Relaxed crystal structures

SrCaN (R3m), relaxed in r2SCAN+rVV10:
{"group": "R3m", "cell": {"a": 3.695, "c": 20.044}, "sites": [["Sr", "3a", 0, 0, 0], ["Ca", "3a", 0, 0, 0.4637], ["N", "3a", 0, 0, 0.737]]}

Ca2MgSnN (P4/mmm), relaxed in r2SCAN+rVV10:
{"group": "P4/mmm", "cell": {"a": 5.008, "c": 4.159}, "sites": [["Sn", "1a", 0, 0, 0], ["N", "1d", 0.5, 0.5, 0.5], ["Mg", "1c", 0.5, 0.5, 0], ["Ca", "2e", 0, 0.5, 0.5]]}

Ca6Rh (R-3), relaxed in r2SCAN+rVV10:
{"group": "R-3", "cell": {"a": 6.812, "c": 19.609}, "sites": [["Rh", "3a", 0, 0, 0], ["Ca", "18f", 0.3269, 0.3287, 0.0817]]}

Ca5Ru (I4/m), relaxed in r2SCAN+rVV10:
{"group": "I4/m", "cell": {"a": 8.726, "c": 5.611}, "sites": [["Ru", "2a", 0, 0, 0], ["Ca", "2b", 0, 0, 0.5], ["Ca", "8h", 0.2943, 0.1042, 0]]}

Ca6Rh (C2/m), relaxed in r2SCAN+rVV10:
{"group": "C2/m", "cell": {"a": 6.835, "b": 11.841, "c": 6.827, "beta": 109.09}, "sites": [["Rh", "2a", 0, 0, 0], ["Ca", "4i", 0.753, 0, 0.2469], ["Ca", "8j", 0.2456, 0.1643, 0.2452]]}

Ca6Rh (P-3m1), relaxed in r2SCAN+rVV10:
{"group": "P-3m1", "cell": {"a": 3.937, "c": 19.53}, "sites": [["Rh", "1a", 0, 0, 0], ["Ca", "2d", "1/3", "2/3", 0.0806], ["Ca", "2d", "1/3", "2/3", 0.7464], ["Ca", "2d", "1/3", "2/3", 0.4175]]}

Ca6Rh (P-31m), relaxed in r2SCAN+rVV10:
{"group": "P-31m", "cell": {"a": 6.807, "c": 6.497}, "sites": [["Rh", "1a", 0, 0, 0], ["Ca", "6k", 0.3302, 0, 0.2448]]}
